Relaxed point defects in NaK7Sn8O12 (R3)

Each is one defect in a periodic cell, named by the atoms that it adds and removes. Nearby atoms may have rearranged, and its site needn't be the most stable one. Unless it was free, the lattice is the bulk crystal's, which may come from another functional.

One Na vacancy (K14NaO24Sn16, charge -1), loosely relaxed in r2SCAN:
55
Lattice="-5.8658 10.1599 0 -11.7316 0 0 0 6.7732 9.5889" pbc="T T T"
Sn -5.862 0.009 0.007
Sn -8.794 5.073 0.001
Sn -5.863 10.161 0.084
O -10.136 0.842 1.047
O -5.942 8.358 1.05
O -1.52 0.971 1.051
K -5.864 3.386 1.055
O -4.485 0.901 1.249
K -11.636 3.324 1.281
O -8.689 3.44 1.258
O -4.402 5.805 1.252
K -14.764 8.41 1.284
K -8.788 8.574 1.283
Sn -8.862 1.698 2.389
Sn -5.816 6.825 2.393
Sn -8.777 11.788 2.395
Sn -11.73 6.775 2.497
O -11.871 5.016 3.564
O -10.15 7.524 3.579
O -13.177 7.773 3.577
K -8.878 5.032 3.656
K -2.926 5.166 3.659
O -4.412 7.496 3.695
K -11.65 10.108 3.654
O -8.865 10.225 3.695
O -16.022 12.722 3.698
Sn -2.981 8.404 4.805
Sn -8.824 8.52 4.804
Sn -17.52 13.534 4.803
Sn -11.731 13.545 4.835
O -7.29 4.394 5.919
K -11.73 6.772 5.925
O -11.898 11.806 5.915
O -10.154 14.269 5.925
K -5.779 6.734 6.023
K -8.868 11.79 6.021
K -14.676 11.939 6.02
O -2.853 6.829 6.169
O -10.245 9.216 6.158
O -16.213 14.422 6.156
Sn -11.686 10.237 7.227
Sn -5.864 10.159 7.217
Sn -14.62 15.166 7.225
Sn -8.892 15.226 7.229
Na -11.733 13.544 8.023
O -5.957 8.38 8.283
O -4.288 10.972 8.285
O -7.357 11.126 8.288
K -3.044 8.419 8.447
K -8.777 8.585 8.444
K -5.768 13.472 8.444
O -10.441 11.309 8.47
O -14.309 13.55 8.481
O -10.438 15.774 8.481
Sn -2.941 11.842 9.587

One Sn vacancy (K14Na2O24Sn15, charge -2), loosely relaxed in r2SCAN:
55
Lattice="-5.8658 10.1599 0 -11.7316 0 0 0 6.7732 9.5889" pbc="T T T"
Sn -14.619 5.031 0.021
Sn -8.795 5.141 0.009
Sn -11.781 10.141 0.017
K -5.867 3.393 1.093
O -9.867 0.839 1.158
O -1.655 1.193 1.183
K -11.575 3.178 1.234
O -6.091 8.121 1.166
K -14.915 8.433 1.234
K -8.703 8.706 1.238
O -8.663 3.576 1.321
O -4.311 5.718 1.323
O -10.474 11.037 1.307
Na -5.863 10.154 1.944
Sn -8.723 1.784 2.449
Sn -5.817 6.669 2.463
Sn -11.728 6.77 2.466
Sn -8.919 11.871 2.464
O -11.847 5.02 3.559
O -10.166 7.538 3.572
O -13.184 7.745 3.563
K -8.893 5.034 3.687
K -2.914 5.185 3.685
O -4.449 7.601 3.717
K -11.647 10.093 3.677
O -8.804 10.227 3.738
O -16.059 12.654 3.735
Sn -2.962 8.43 4.802
Sn -8.832 8.513 4.81
Sn -17.535 13.532 4.805
Sn -11.732 13.551 4.843
K -11.736 6.767 5.89
O -11.869 11.804 5.941
O -7.286 4.394 5.968
K -5.775 6.75 6.043
K -8.869 11.79 6.046
K -14.681 11.936 6.048
O -10.152 14.281 5.961
O -2.834 6.849 6.169
O -10.275 9.173 6.176
O -16.23 14.437 6.164
Sn -11.692 10.235 7.244
Sn -8.879 15.249 7.242
Sn -5.862 10.161 7.264
Sn -14.629 15.157 7.251
Na -11.724 13.553 8.014
O -6.01 8.382 8.318
O -4.266 10.927 8.333
O -7.334 11.168 8.322
K -3.016 8.376 8.537
K -8.831 8.586 8.526
O -10.418 11.283 8.47
O -14.333 13.529 8.484
K -5.746 13.516 8.533
O -10.422 15.818 8.48

One interstitial O atom (K14Na2O25Sn16, charge -2), loosely relaxed in r2SCAN:
57
Lattice="-5.8658 10.1599 0 -11.7316 0 0 0 6.7732 9.5889" pbc="T T T"
Sn -8.821 5.082 0.068
Sn -2.958 5.109 0.087
Sn -11.689 10.163 0.066
O -5.893 8.573 0.938
O -10.15 0.879 1.081
O -1.436 1.054 1.137
K -11.638 3.379 1.32
K -5.842 3.478 1.269
O -4.386 5.969 1.268
K -14.826 8.444 1.257
K -8.713 8.575 1.266
O -8.697 3.513 1.42
O -10.329 11.016 1.366
Sn -8.885 1.723 2.441
Sn -11.75 6.788 2.495
Sn -5.913 6.826 2.465
Sn -8.762 11.793 2.46
Na -5.885 10.068 3.054
O -11.827 5.031 3.592
O -10.184 7.611 3.554
O -13.237 7.769 3.554
O -4.602 8.017 3.628
K -8.755 5.072 3.715
O -5.734 5.156 3.713
K -3.036 5.218 3.683
O -8.456 10.169 3.713
O -16.277 12.446 3.711
K -11.648 10.142 3.774
Sn -8.783 8.453 4.816
Sn -3 8.469 4.816
Sn -11.695 13.519 4.778
Sn -5.851 13.554 4.851
K -11.753 6.787 5.892
O -7.302 4.257 5.983
K -5.786 6.638 6
O -2.956 6.795 6.06
O -10.204 9.209 6.127
K -8.936 11.74 6.105
K -14.655 11.939 6.074
O -10.2 14.151 6.114
O -16.2 14.392 6.14
O -11.981 11.699 6.181
Sn -14.597 15.125 7.228
Sn -8.887 15.226 7.225
Sn -11.69 10.092 7.324
Sn -5.858 10.168 7.322
Na -11.803 13.367 7.859
O -5.95 8.399 8.381
O -4.28 10.957 8.382
O -7.344 11.13 8.396
K -3.056 8.392 8.481
K -8.753 8.61 8.483
O -14.332 13.541 8.519
K -5.767 13.514 8.531
O -10.397 11.111 8.585
O -10.303 15.903 8.553
Sn -11.717 6.915 9.536

One interstitial O atom (K14Na2O25Sn16, charge -1, atomic moments summing to 0.7 μB), loosely relaxed in r2SCAN:
57
Lattice="-5.8658 10.1599 0 -11.7316 0 0 0 6.7732 9.5889" pbc="T T T"
Sn -11.734 0.072 0.014
Sn -8.811 5.074 0.073
Sn -2.94 5.103 0.068
Sn -11.696 10.173 0.058
O -5.959 8.481 1.037
O -10.154 0.798 1.112
O -1.435 1.04 1.139
K -5.857 3.46 1.25
K -11.649 3.375 1.301
O -4.34 5.996 1.275
K -14.745 8.447 1.257
K -8.777 8.569 1.276
O -8.762 3.466 1.375
O -10.326 11.015 1.359
Sn -5.794 6.877 2.444
Sn -14.764 11.869 2.448
Sn -11.737 6.774 2.504
Sn -8.764 11.795 2.457
Na -5.871 10.129 3.184
O -11.83 5.019 3.592
O -5.928 5.116 3.553
O -10.178 7.611 3.566
O -13.226 7.753 3.56
K -8.771 5.059 3.703
K -3.026 5.19 3.691
O -4.582 8.01 3.672
K -11.638 10.128 3.739
O -8.453 10.175 3.71
O -16.306 12.415 3.704
Sn -8.782 8.467 4.819
Sn -2.952 8.465 4.839
Sn -11.706 13.517 4.822
Sn -5.859 13.546 4.852
K -11.728 6.771 5.907
O -7.288 4.275 5.985
K -5.791 6.665 6.004
O -2.941 6.799 6.073
O -10.189 9.237 6.133
O -11.965 11.756 6.12
K -8.896 11.772 6.094
K -14.671 11.934 6.074
O -10.195 14.205 6.065
O -16.188 14.37 6.132
Sn -14.602 15.123 7.226
Sn -8.886 15.238 7.235
Sn -11.668 10.148 7.293
Sn -5.861 10.171 7.317
Na -11.788 13.416 7.901
O -5.946 8.398 8.363
O -4.296 10.982 8.385
O -7.352 11.125 8.391
K -3.054 8.404 8.487
K -8.763 8.596 8.495
O -14.313 13.541 8.514
K -5.766 13.497 8.501
O -10.323 15.895 8.545
O -10.406 11.2 8.553

One interstitial K atom (K15Na2O24Sn16, charge +1), loosely relaxed in r2SCAN:
57
Lattice="-5.8658 10.1599 0 -11.7316 0 0 0 6.7732 9.5889" pbc="T T T"
Sn -2.941 5.002 0.008
Sn -5.911 10.08 0.132
K -11.575 3.777 0.939
O -1.575 0.914 1.127
K -5.9 3.304 1.076
O -8.83 3.471 1.278
O -4.383 5.75 1.269
K -14.757 8.308 1.32
O -5.965 8.361 1.261
K -8.845 8.477 1.302
O -10.466 10.841 1.341
O -16.257 11.044 1.324
Sn -8.864 1.745 2.414
Sn -5.819 6.643 2.415
Sn -8.977 11.688 2.403
Sn -11.719 6.721 2.542
Na -0.247 1.867 2.603
O -11.821 4.888 3.519
O -10.178 7.503 3.638
O -13.2 7.641 3.612
K -8.87 5.004 3.714
K -2.915 5.078 3.678
K -11.718 10.002 3.694
O -8.631 10.159 3.734
O -4.477 7.434 3.768
K -5.835 9.691 3.76
O -16.103 12.519 3.852
Sn -11.722 13.518 4.83
Sn -2.951 8.278 4.869
Sn -8.833 8.437 4.862
Sn -17.496 13.609 4.978
O -11.887 11.733 5.825
O -10.141 14.216 5.932
O -7.28 4.326 5.96
K -11.714 6.788 6.016
K -8.833 11.767 6.04
K -5.76 6.624 6.103
K -14.63 11.904 6.096
O -2.807 6.742 6.222
O -10.218 9.188 6.179
O -16.179 14.514 6.211
Sn -11.639 10.26 7.207
Sn -5.855 10.073 7.286
Sn -14.547 15.148 7.301
Sn -8.886 15.134 7.266
Na -11.684 13.558 8.004
O -4.28 10.898 8.311
O -7.318 11.063 8.338
O -5.965 8.318 8.367
O -10.363 11.421 8.373
K -3.069 8.331 8.481
K -8.804 8.555 8.509
K -5.714 13.445 8.505
O -14.336 13.5 8.521
O -10.449 15.701 8.498
Sn -8.729 11.882 9.571
Sn -11.805 16.808 9.588

One interstitial Sn atom (K14Na2O24Sn17, charge +4), loosely relaxed in r2SCAN:
57
Lattice="-5.8658 10.1599 0 -11.7316 0 0 0 6.7732 9.5889" pbc="T T T"
Sn -11.618 0.078 0.081
Sn -3.162 4.975 0.134
Sn -8.869 5.208 0.149
O -1.52 1.074 0.803
K -8.818 8.652 0.949
O -4.596 0.935 1.011
O -6.07 8.478 1.042
K -6.026 3.447 1.237
K -14.759 8.428 1.299
K -11.69 3.41 1.357
O -4.526 5.839 1.379
O -16.136 10.998 1.435
O -8.873 3.653 1.554
Sn -2.981 1.713 2.041
Sn -11.703 6.758 2.424
Sn -5.866 7.026 2.422
Sn -14.777 11.994 2.633
O -13.176 7.761 3.43
O -10.177 7.763 3.449
Na -5.647 10.306 3.366
K -11.704 10.168 3.466
O -11.696 5.08 3.626
K -2.867 5.19 3.624
O -4.535 7.985 3.646
O -8.54 10.487 3.55
K -8.875 5.094 3.806
O -16.248 12.43 3.959
Sn -8.608 8.642 4.243
Sn -14.58 8.437 4.754
Sn -11.692 3.483 4.929
Sn -11.663 13.42 4.876
K -5.405 6.483 5.749
O -10.039 14.207 5.833
K -11.688 6.818 5.861
O -11.653 11.618 5.872
O -2.775 6.75 5.981
K -8.777 11.825 6.03
K -14.611 11.759 6.13
O -13.045 14.416 6.085
O -9.503 9.002 6.32
O -16.177 14.482 6.255
Sn -8.101 7.466 6.681
Sn -8.808 15.198 7.136
Sn -11.421 10.128 7.216
Sn -6.044 10.296 7.27
Sn -14.554 14.856 7.319
O -6.594 8.184 7.903
Na -11.623 13.449 8.088
K -3.039 8.366 8.217
O -10.439 15.855 8.281
O -4.401 10.802 8.385
O -7.4 11.125 8.531
K -5.877 13.524 8.521
O -10.443 11.277 8.575
O -14.27 13.398 8.646
K -8.994 8.92 9.094
Sn -11.787 16.795 9.447

One interstitial Sn atom (K14Na2O24Sn17, charge +2), loosely relaxed in r2SCAN:
57
Lattice="-5.8658 10.1599 0 -11.7316 0 0 0 6.7732 9.5889" pbc="T T T"
Sn -3.234 5.002 0.05
O -1.531 1.05 0.959
O -6.096 8.448 1.016
K -6.047 3.409 1.079
O -4.51 0.924 1.25
K -14.774 8.415 1.195
K -8.839 8.603 1.168
O -16.081 10.903 1.179
O -4.593 5.851 1.29
K -11.663 3.191 1.427
O -8.82 3.498 1.373
Sn -8.774 11.799 2.346
Sn -5.91 6.968 2.412
Sn -14.786 11.873 2.432
Sn -11.683 6.766 2.47
Na -5.833 10.209 3.256
O -13.184 7.814 3.39
K -2.898 5.306 3.548
O -10.14 7.647 3.462
O -11.787 5.036 3.603
K -8.863 5.121 3.629
O -4.525 7.979 3.562
K -11.593 10.128 3.564
O -8.417 10.179 3.579
O -16.337 12.359 3.715
Sn -14.61 8.604 4.633
Sn -5.822 3.493 4.74
Sn -8.753 8.514 4.729
Sn -17.485 13.598 4.892
K -11.57 6.862 5.815
O -11.722 11.934 5.793
O -2.776 6.971 5.91
K -5.698 7.05 5.913
K -8.823 11.813 5.938
O -10.019 4.225 5.953
O -10.182 9.326 5.999
O -10.077 14.377 5.991
K -14.675 11.89 6.072
O -6.911 4.564 6.269
Sn -11.701 10.223 7.021
Sn -2.696 5.344 7.05
Sn -6.039 10.199 7.208
Sn -14.611 15.125 7.346
Sn -11.286 14.252 7.753
O -4.411 5.925 8.208
O -6.079 8.46 8.329
O -4.494 11.037 8.25
O -7.504 11.147 8.295
K -3.082 8.537 8.35
K -8.896 8.582 8.442
O -14.386 13.432 8.522
K -5.894 13.492 8.456
O -10.58 10.925 8.597
Na -12.26 12.287 9.345
Sn -11.748 6.82 9.586
Sn -5.851 6.864 9.552
Sn -8.969 11.798 9.57

One interstitial Sn atom (K14Na2O24Sn17, charge +3, atomic moments summing to 0.7 μB), loosely relaxed in r2SCAN:
57
Lattice="-5.8658 10.1599 0 -11.7316 0 0 0 6.7732 9.5889" pbc="T T T"
Sn -3.05 4.904 0.077
Sn -8.897 5.166 0.133
Sn -5.837 10.207 0.167
K -8.838 8.614 0.945
O -4.671 1.036 0.952
O -1.577 0.917 1.115
O -6.035 8.407 1.09
K -6.038 3.5 1.218
O -4.396 5.843 1.287
K -14.714 8.376 1.259
K -11.718 3.357 1.4
O -16.109 10.926 1.43
O -8.893 3.625 1.542
Sn -3.124 1.844 2.063
Sn -11.629 6.782 2.44
Sn -5.78 6.898 2.425
Sn -14.784 11.988 2.615
O -13.14 7.75 3.427
K -11.847 10.208 3.444
Na -5.492 10.155 3.384
O -10.131 7.776 3.491
O -11.648 5.082 3.625
K -2.815 5.188 3.593
O -4.45 7.93 3.623
O -9.28 10.804 3.68
K -8.818 5.163 3.811
O -16.28 12.386 3.928
Sn -8.674 8.977 4.187
Sn -14.53 8.417 4.763
Sn -11.677 13.444 4.888
Sn -17.545 13.634 4.928
K -5.332 6.493 5.753
O -10.022 14.241 5.801
K -11.602 6.801 5.868
O -2.681 6.736 5.983
O -11.744 11.711 6.01
O -7.165 4.336 6.076
K -14.633 11.772 6.129
K -8.8 11.881 6.118
O -16.129 14.416 6.236
O -9.526 9.089 6.296
Sn -8.069 7.538 6.503
Sn -8.78 15.19 7.13
Sn -11.423 10.079 7.167
Sn -6.035 10.272 7.263
Sn -14.537 14.912 7.362
O -6.577 8.192 7.854
Na -11.773 13.249 8.086
K -2.972 8.343 8.269
O -10.326 15.985 8.272
O -4.391 10.778 8.372
O -7.396 11.111 8.536
O -14.212 13.304 8.534
K -5.83 13.495 8.523
O -10.46 11.177 8.594
K -8.984 8.823 9.059
Sn -5.922 6.682 9.379

One interstitial Sn atom (K14Na2O24Sn17, charge +1, atomic moments summing to 0.5 μB), loosely relaxed in r2SCAN:
57
Lattice="-5.8658 10.1599 0 -11.7316 0 0 0 6.7732 9.5889" pbc="T T T"
Sn -11.731 0.047 -0.001
Sn -3.217 4.996 0.046
O -1.479 1.048 1.002
O -6.079 8.446 1.021
K -6.036 3.417 1.06
K -14.746 8.409 1.18
K -8.835 8.622 1.168
O -16.068 10.892 1.196
O -4.466 0.99 1.257
O -4.567 5.843 1.298
K -11.644 3.216 1.426
O -8.808 3.494 1.381
Sn -5.898 6.955 2.408
Sn -8.74 11.817 2.372
Sn -14.759 11.872 2.434
Sn -11.687 6.744 2.467
Na -5.815 10.217 3.205
O -13.181 7.812 3.385
O -10.139 7.628 3.46
K -11.571 10.11 3.543
O -11.793 5.029 3.615
K -2.914 5.298 3.575
O -4.521 7.969 3.564
O -8.425 10.18 3.598
K -8.878 5.072 3.689
O -16.295 12.375 3.733
Sn -14.604 8.585 4.645
Sn -5.828 3.445 4.73
Sn -8.751 8.502 4.726
Sn -17.527 13.564 4.884
O -11.688 11.848 5.737
K -11.579 6.828 5.834
K -5.713 7.013 5.901
O -2.734 6.962 5.916
O -7.103 4.436 6.042
O -4.341 4.386 5.964
O -10.161 9.277 6.025
K -8.882 11.859 5.988
K -14.653 11.933 6.06
O -16.04 14.382 6.057
Sn -11.684 10.208 7.013
Sn -2.717 5.307 7.053
Sn -6.034 10.2 7.2
Sn -14.596 15.112 7.322
Sn -11.435 14.475 7.804
O -4.275 6.006 8.286
O -6.084 8.45 8.294
O -4.481 11.012 8.255
O -7.497 11.15 8.292
K -3.062 8.532 8.373
K -5.858 13.494 8.442
K -8.875 8.575 8.454
O -14.413 13.416 8.516
O -10.566 10.9 8.602
Na -12.228 12.317 9.238
Sn -5.857 6.894 9.581
Sn -8.968 11.809 9.571

O in place of one K atom (K13Na2O25Sn16, charge +1), loosely relaxed in r2SCAN:
56
Lattice="-5.8658 10.1599 0 -11.7316 0 0 0 6.7732 9.5889" pbc="T T T"
Sn -14.64 5.13 0.02
Sn -8.778 5.098 0.014
Sn -0.073 0.154 0.113
O -10.109 0.813 1.02
O -4.321 6.186 1.021
O -6.098 8.548 1.1
O -1.479 1.243 1.188
K -5.839 3.502 1.156
K -14.657 8.514 1.213
O -4.478 0.929 1.279
K -11.647 3.478 1.284
O -8.748 3.504 1.32
K -8.814 8.622 1.27
Sn -5.693 6.95 2.345
Sn -8.913 1.751 2.401
Sn -11.77 6.806 2.49
Sn -8.924 11.869 2.455
Na -5.902 10.26 3.374
O -4.664 2.722 3.51
K -8.856 5.177 3.536
O -10.182 7.729 3.482
O -13.182 7.825 3.537
O -11.582 5.092 3.574
O -4.586 8.141 3.59
K -11.693 10.154 3.599
O -16.359 12.386 3.632
O -8.515 10.373 3.751
Sn -11.685 3.454 4.769
Sn -2.948 8.443 4.786
Sn -8.826 8.57 4.767
Sn -11.489 13.354 5.159
O -7.22 4.332 5.44
K -11.743 6.791 5.858
K -5.773 6.794 5.93
O -12.037 11.597 5.859
K -14.726 11.815 5.959
O -3.053 6.828 6.064
O -10.187 9.263 6.144
K -8.713 11.783 6.111
O -16.081 14.303 6.102
O -10.228 14.051 6.473
Sn -14.406 14.981 7.059
Sn -2.938 5.171 7.236
Sn -11.64 10.168 7.284
Sn -5.82 10.212 7.27
O -5.923 8.41 8.257
O -4.235 11.002 8.319
O -13.974 13.42 8.325
K -3.023 8.468 8.438
O -7.306 11.141 8.365
K -5.79 13.569 8.404
K -8.72 8.598 8.45
O -10.401 11.305 8.456
Na -11.476 13.537 8.477
O -10.258 15.9 8.577
Sn -5.81 6.826 9.557

O in place of one K atom (K13Na2O25Sn16, charge -1), loosely relaxed in r2SCAN:
56
Lattice="-5.8658 10.1599 0 -11.7316 0 0 0 6.7732 9.5889" pbc="T T T"
Sn -0.03 0.046 0.003
O -10.099 0.724 1.002
O -6.056 8.431 1.004
K -5.842 3.425 1.075
O -4.339 6.009 1.119
K -14.67 8.423 1.139
O -1.388 1.042 1.199
K -11.666 3.408 1.294
O -8.802 3.496 1.264
K -8.748 8.545 1.313
O -10.347 11.065 1.29
Sn -8.885 1.715 2.336
Sn -5.716 6.901 2.335
Sn -8.775 11.828 2.435
Sn -11.816 6.734 2.487
Na -5.876 10.292 3.184
O -10.218 7.639 3.474
O -13.215 7.841 3.504
O -4.616 8.172 3.523
O -11.743 5.033 3.616
K -8.98 5.027 3.611
K -11.636 10.12 3.618
O -16.27 12.412 3.559
O -8.524 10.193 3.686
Sn -14.713 8.602 4.664
Sn -5.889 3.399 4.81
Sn -8.872 8.484 4.773
Sn -5.935 13.516 4.818
O -7.356 4.472 5.747
K -5.939 6.88 5.836
K -11.814 6.701 5.87
O -11.974 11.807 5.872
O -3.179 7.069 6.034
K -14.739 11.922 5.971
K -8.823 11.898 6.039
O -16.145 14.254 6.034
O -10.253 9.282 6.073
O -10.425 14.203 6.234
O -7.343 14.64 6.728
Sn -3.197 5.291 6.89
Sn -14.651 15.092 7.14
Sn -5.843 10.136 7.226
Sn -11.709 10.224 7.167
Na -11.788 13.328 7.975
O -5.92 8.326 8.263
O -4.294 10.948 8.309
O -7.36 11.022 8.31
K -8.777 8.567 8.4
O -10.451 11.272 8.425
O -14.19 13.474 8.361
K -5.775 13.464 8.406
K -2.978 8.476 8.465
O -9.892 15.972 8.611
Sn -8.809 11.846 9.534
Sn -11.548 16.875 9.519
Sn -14.643 11.855 9.578

O in place of one K atom (K13Na2O25Sn16, charge -3), loosely relaxed in r2SCAN:
56
Lattice="-5.8658 10.1599 0 -11.7316 0 0 0 6.7732 9.5889" pbc="T T T"
Sn -5.862 0.084 0.04
O -1.371 0.85 0.793
O -5.989 8.353 1.042
O -16.019 10.826 1.121
K -11.751 3.285 1.181
O -9.012 3.431 1.211
K -8.76 8.607 1.188
O -10.208 10.88 1.221
O -4.269 5.922 1.315
K -14.725 8.394 1.252
Sn -8.903 1.732 2.355
Sn -2.919 1.72 2.37
Sn -5.799 6.786 2.359
Sn -11.738 6.813 2.454
Na -5.983 10.213 2.93
O -11.847 5.038 3.498
O -10.149 7.59 3.52
O -8.336 10.135 3.545
K -3.004 5.039 3.624
O -13.203 7.774 3.563
K -11.58 10.217 3.605
O -16.302 12.455 3.646
K -8.868 5.005 3.671
O -4.553 7.818 3.654
O -10.173 12.525 3.745
Sn -5.892 3.368 4.615
Sn -0.039 3.399 4.762
Sn -8.771 8.538 4.752
Sn -2.984 8.465 4.797
K -11.738 6.822 5.843
O -4.457 4.248 5.896
O -12.036 11.887 5.943
O -7.409 4.511 6.033
K -5.847 6.711 5.993
O -10.216 9.356 6.021
K -8.933 11.874 5.965
K -14.712 12.066 5.99
O -2.906 6.862 6.116
O -16.291 14.423 6.077
Sn -3.142 5.088 7.183
Sn -5.896 10.174 7.247
Sn -11.688 10.305 7.163
Sn -14.742 15.248 7.244
Na -11.881 13.652 7.743
O -5.951 8.37 8.227
O -7.448 11.114 8.231
O -4.313 11.06 8.215
K -8.785 8.608 8.426
O -10.463 11.395 8.409
K -5.796 13.435 8.431
K -3.07 8.46 8.476
O -14.455 13.611 8.501
O -10.528 15.799 8.457
Sn -17.494 16.823 9.456
Sn -8.822 11.843 9.581
Sn -2.976 11.854 9.56

O in place of one K atom (K13Na2O25Sn16, charge -2, atomic moments summing to 0.7 μB), loosely relaxed in r2SCAN:
56
Lattice="-5.8658 10.1599 0 -11.7316 0 0 0 6.7732 9.5889" pbc="T T T"
Sn -5.901 0.065 0.044
O -10.112 0.73 1.002
O -1.404 1.061 1.13
K -5.834 3.459 1.07
O -4.388 6.024 1.094
O -6.096 8.454 1.078
O -8.758 3.469 1.234
K -14.698 8.418 1.203
K -8.856 8.594 1.202
O -4.452 0.92 1.278
K -11.637 3.39 1.277
Sn -8.846 1.688 2.324
Sn -5.739 6.894 2.372
Sn -8.751 11.825 2.43
Sn -11.802 6.749 2.483
Na -5.832 10.281 3.206
O -10.189 7.631 3.465
O -11.683 5.019 3.556
K -8.944 5 3.604
O -13.188 7.821 3.555
O -4.591 8.115 3.563
K -11.629 10.122 3.625
O -16.21 12.408 3.555
O -8.502 10.168 3.653
Sn -5.797 3.442 4.83
Sn -8.844 8.477 4.773
Sn -2.97 8.501 4.768
Sn -5.942 13.536 4.799
O -7.349 4.444 5.741
O -11.921 11.801 5.819
K -11.855 6.661 5.863
K -14.699 11.942 5.941
K -5.808 6.755 6.009
K -8.815 11.932 6.003
O -16.145 14.264 6.037
O -3.073 6.967 6.142
O -10.24 9.285 6.07
O -10.339 14.259 6.207
O -7.338 14.327 6.248
Sn -14.635 15.105 7.125
Sn -3.033 5.169 7.161
Sn -5.863 10.184 7.209
Sn -11.69 10.274 7.161
Na -11.653 13.612 8.075
O -5.965 8.422 8.292
O -4.295 10.992 8.276
O -7.362 11.103 8.291
K -8.794 8.599 8.395
O -10.437 11.314 8.432
O -14.181 13.516 8.384
K -5.843 13.535 8.366
K -3.053 8.439 8.464
O -10.541 15.787 8.567
Sn -8.802 11.867 9.548
Sn -0.032 6.795 9.588
Sn -14.66 11.885 9.566

O in place of one Na atom (K14NaO25Sn16, charge +1), loosely relaxed in r2SCAN:
56
Lattice="-5.8658 10.1599 0 -11.7316 0 0 0 6.7732 9.5889" pbc="T T T"
Sn -3.021 5.114 0.086
K -11.658 3.379 0.9
O -8.812 3.361 1.043
K -5.919 3.391 0.963
K -8.86 8.521 1.056
O -1.652 1.311 1.162
O -4.531 6.033 1.157
O -10.462 10.843 1.193
K -14.981 8.52 1.259
O -6.136 8.66 1.686
O -16.318 11.107 1.715
Sn -8.64 1.695 2.25
Sn -11.689 6.67 2.373
Sn -9.123 11.796 2.387
Sn -5.84 6.81 2.549
Sn -6.34 10.491 2.455
O -8.31 10.025 3.341
O -11.742 4.818 3.439
K -8.65 5.158 3.416
O -10.128 7.522 3.43
O -13.148 7.552 3.492
K -2.894 5.123 3.608
K -11.715 9.942 3.554
O -4.392 7.459 3.784
O -15.193 12.834 3.892
O -6.455 11.886 4.012
Sn -11.126 3.225 4.439
Sn -8.715 8.404 4.645
Sn -5.93 3.388 4.738
Sn -2.87 8.312 4.792
O -11.852 11.729 5.678
O -4.287 4.085 5.769
K -11.695 6.641 5.817
K -8.69 11.783 5.83
O -10.068 9.309 5.892
O -7.309 4.357 5.968
K -5.764 6.675 6.032
O -2.743 6.771 6.166
K -14.536 11.713 6.193
O -16.477 14.116 6.208
Sn -11.546 10.221 7.008
Sn -8.918 15.137 7.133
Sn -5.776 10.095 7.201
Sn -14.732 15.01 7.163
Na -11.755 13.555 7.938
O -7.325 11.095 8.147
O -6.021 8.335 8.273
K -8.779 8.556 8.298
O -10.388 11.369 8.254
O -4.278 10.867 8.41
O -14.319 13.465 8.428
O -10.468 15.699 8.369
K -3.002 8.324 8.454
K -5.894 13.491 8.521
Sn -8.773 11.819 9.426
Sn -11.826 16.819 9.464

O in place of one Na atom (K14NaO25Sn16, charge -1), loosely relaxed in r2SCAN:
56
Lattice="-5.8658 10.1599 0 -11.7316 0 0 0 6.7732 9.5889" pbc="T T T"
Sn -8.858 5.005 0.027
Sn -2.981 5.029 0.011
O -10.129 0.54 0.591
O -1.682 0.916 0.919
K -6.006 3.318 1.046
O -4.581 0.874 1.217
O -8.956 3.304 1.182
K -11.728 3.396 1.156
O -4.442 5.826 1.225
K -14.687 8.341 1.207
O -6.211 8.273 1.25
K -8.96 8.532 1.171
Sn -5.892 10.195 1.549
Sn -8.906 11.798 2.334
Sn -11.711 6.705 2.465
Sn -5.804 6.669 2.499
Sn -14.967 11.77 2.483
O -5.301 11.289 3.045
O -11.792 4.944 3.52
O -10.182 7.561 3.544
O -13.194 7.667 3.537
K -8.767 5.198 3.644
K -11.706 10.059 3.59
O -8.8 10.198 3.577
K -2.847 5.124 3.65
O -4.421 7.575 3.654
O -9.581 2.884 4.036
Sn -8.811 8.526 4.741
Sn -2.941 8.408 4.779
Sn -17.275 13.463 4.795
Sn -11.745 13.54 4.798
O -11.842 11.749 5.796
O -10.096 14.246 5.825
K -11.711 6.746 5.887
O -7.193 4.374 6.012
K -5.771 6.748 6.017
K -8.799 11.797 5.97
O -2.847 6.804 6.121
O -10.206 9.22 6.11
K -14.579 11.869 6.154
O -16.256 14.551 6.318
Sn -11.65 10.243 7.165
Sn -5.901 10.16 7.216
Sn -8.898 15.206 7.182
Sn -14.564 15.169 7.271
Na -11.737 13.573 7.995
O -5.986 8.358 8.258
O -4.33 10.936 8.318
O -7.385 11.1 8.327
K -3.098 8.387 8.375
K -8.786 8.535 8.398
O -10.47 11.405 8.386
O -10.465 15.766 8.406
O -14.294 13.497 8.498
K -5.82 13.51 8.493
Sn -5.927 6.738 9.528

O in place of one Na atom (K14NaO25Sn16, charge -3), loosely relaxed in r2SCAN:
56
Lattice="-5.8658 10.1599 0 -11.7316 0 0 0 6.7732 9.5889" pbc="T T T"
Sn -5.861 0.052 0.011
Sn -8.775 5.132 0.004
Sn -5.855 10.162 0.091
O -10.119 0.873 1.033
K -5.772 3.511 1.026
O -5.883 8.351 1.013
O -1.497 0.982 1.084
O -4.478 0.952 1.241
O -8.678 3.465 1.221
O -4.06 5.854 1.152
K -11.612 3.354 1.278
K -14.78 8.364 1.257
K -8.723 8.586 1.402
Sn -8.841 1.741 2.364
Sn -5.896 6.767 2.384
Sn -8.772 11.816 2.412
Sn -11.709 6.853 2.533
O -13.217 7.818 3.549
O -11.873 5.059 3.559
K -8.838 5.173 3.6
K -2.939 5.206 3.586
O -7.411 7.545 3.559
O -10.152 2.614 3.667
O -4.413 7.463 3.652
O -10.254 7.636 3.708
O -8.895 10.297 3.747
K -11.619 10.114 3.77
Sn -11.644 3.425 4.798
Sn -5.867 3.442 4.791
Sn -3.039 8.425 4.756
Sn -8.705 8.521 4.834
O -7.308 4.497 5.8
K -5.866 6.838 5.905
K -11.708 6.865 5.943
O -11.943 11.919 5.939
O -10.166 14.324 5.911
K -14.68 11.978 5.976
K -8.96 11.747 6.052
O -2.858 6.893 6.172
O -16.204 14.449 6.161
O -10.516 9.293 6.264
Sn -3.036 5.12 7.211
Sn -5.859 10.187 7.193
Sn -14.575 15.187 7.197
Sn -11.832 10.355 7.31
Na -11.694 13.565 7.979
O -4.247 10.981 8.226
O -5.95 8.42 8.285
O -7.341 11.183 8.274
O -14.144 13.524 8.337
K -8.832 8.652 8.358
K -3.037 8.442 8.46
O -10.462 11.411 8.507
K -5.661 13.446 8.5
O -10.438 15.82 8.477
Sn -14.489 11.808 9.482
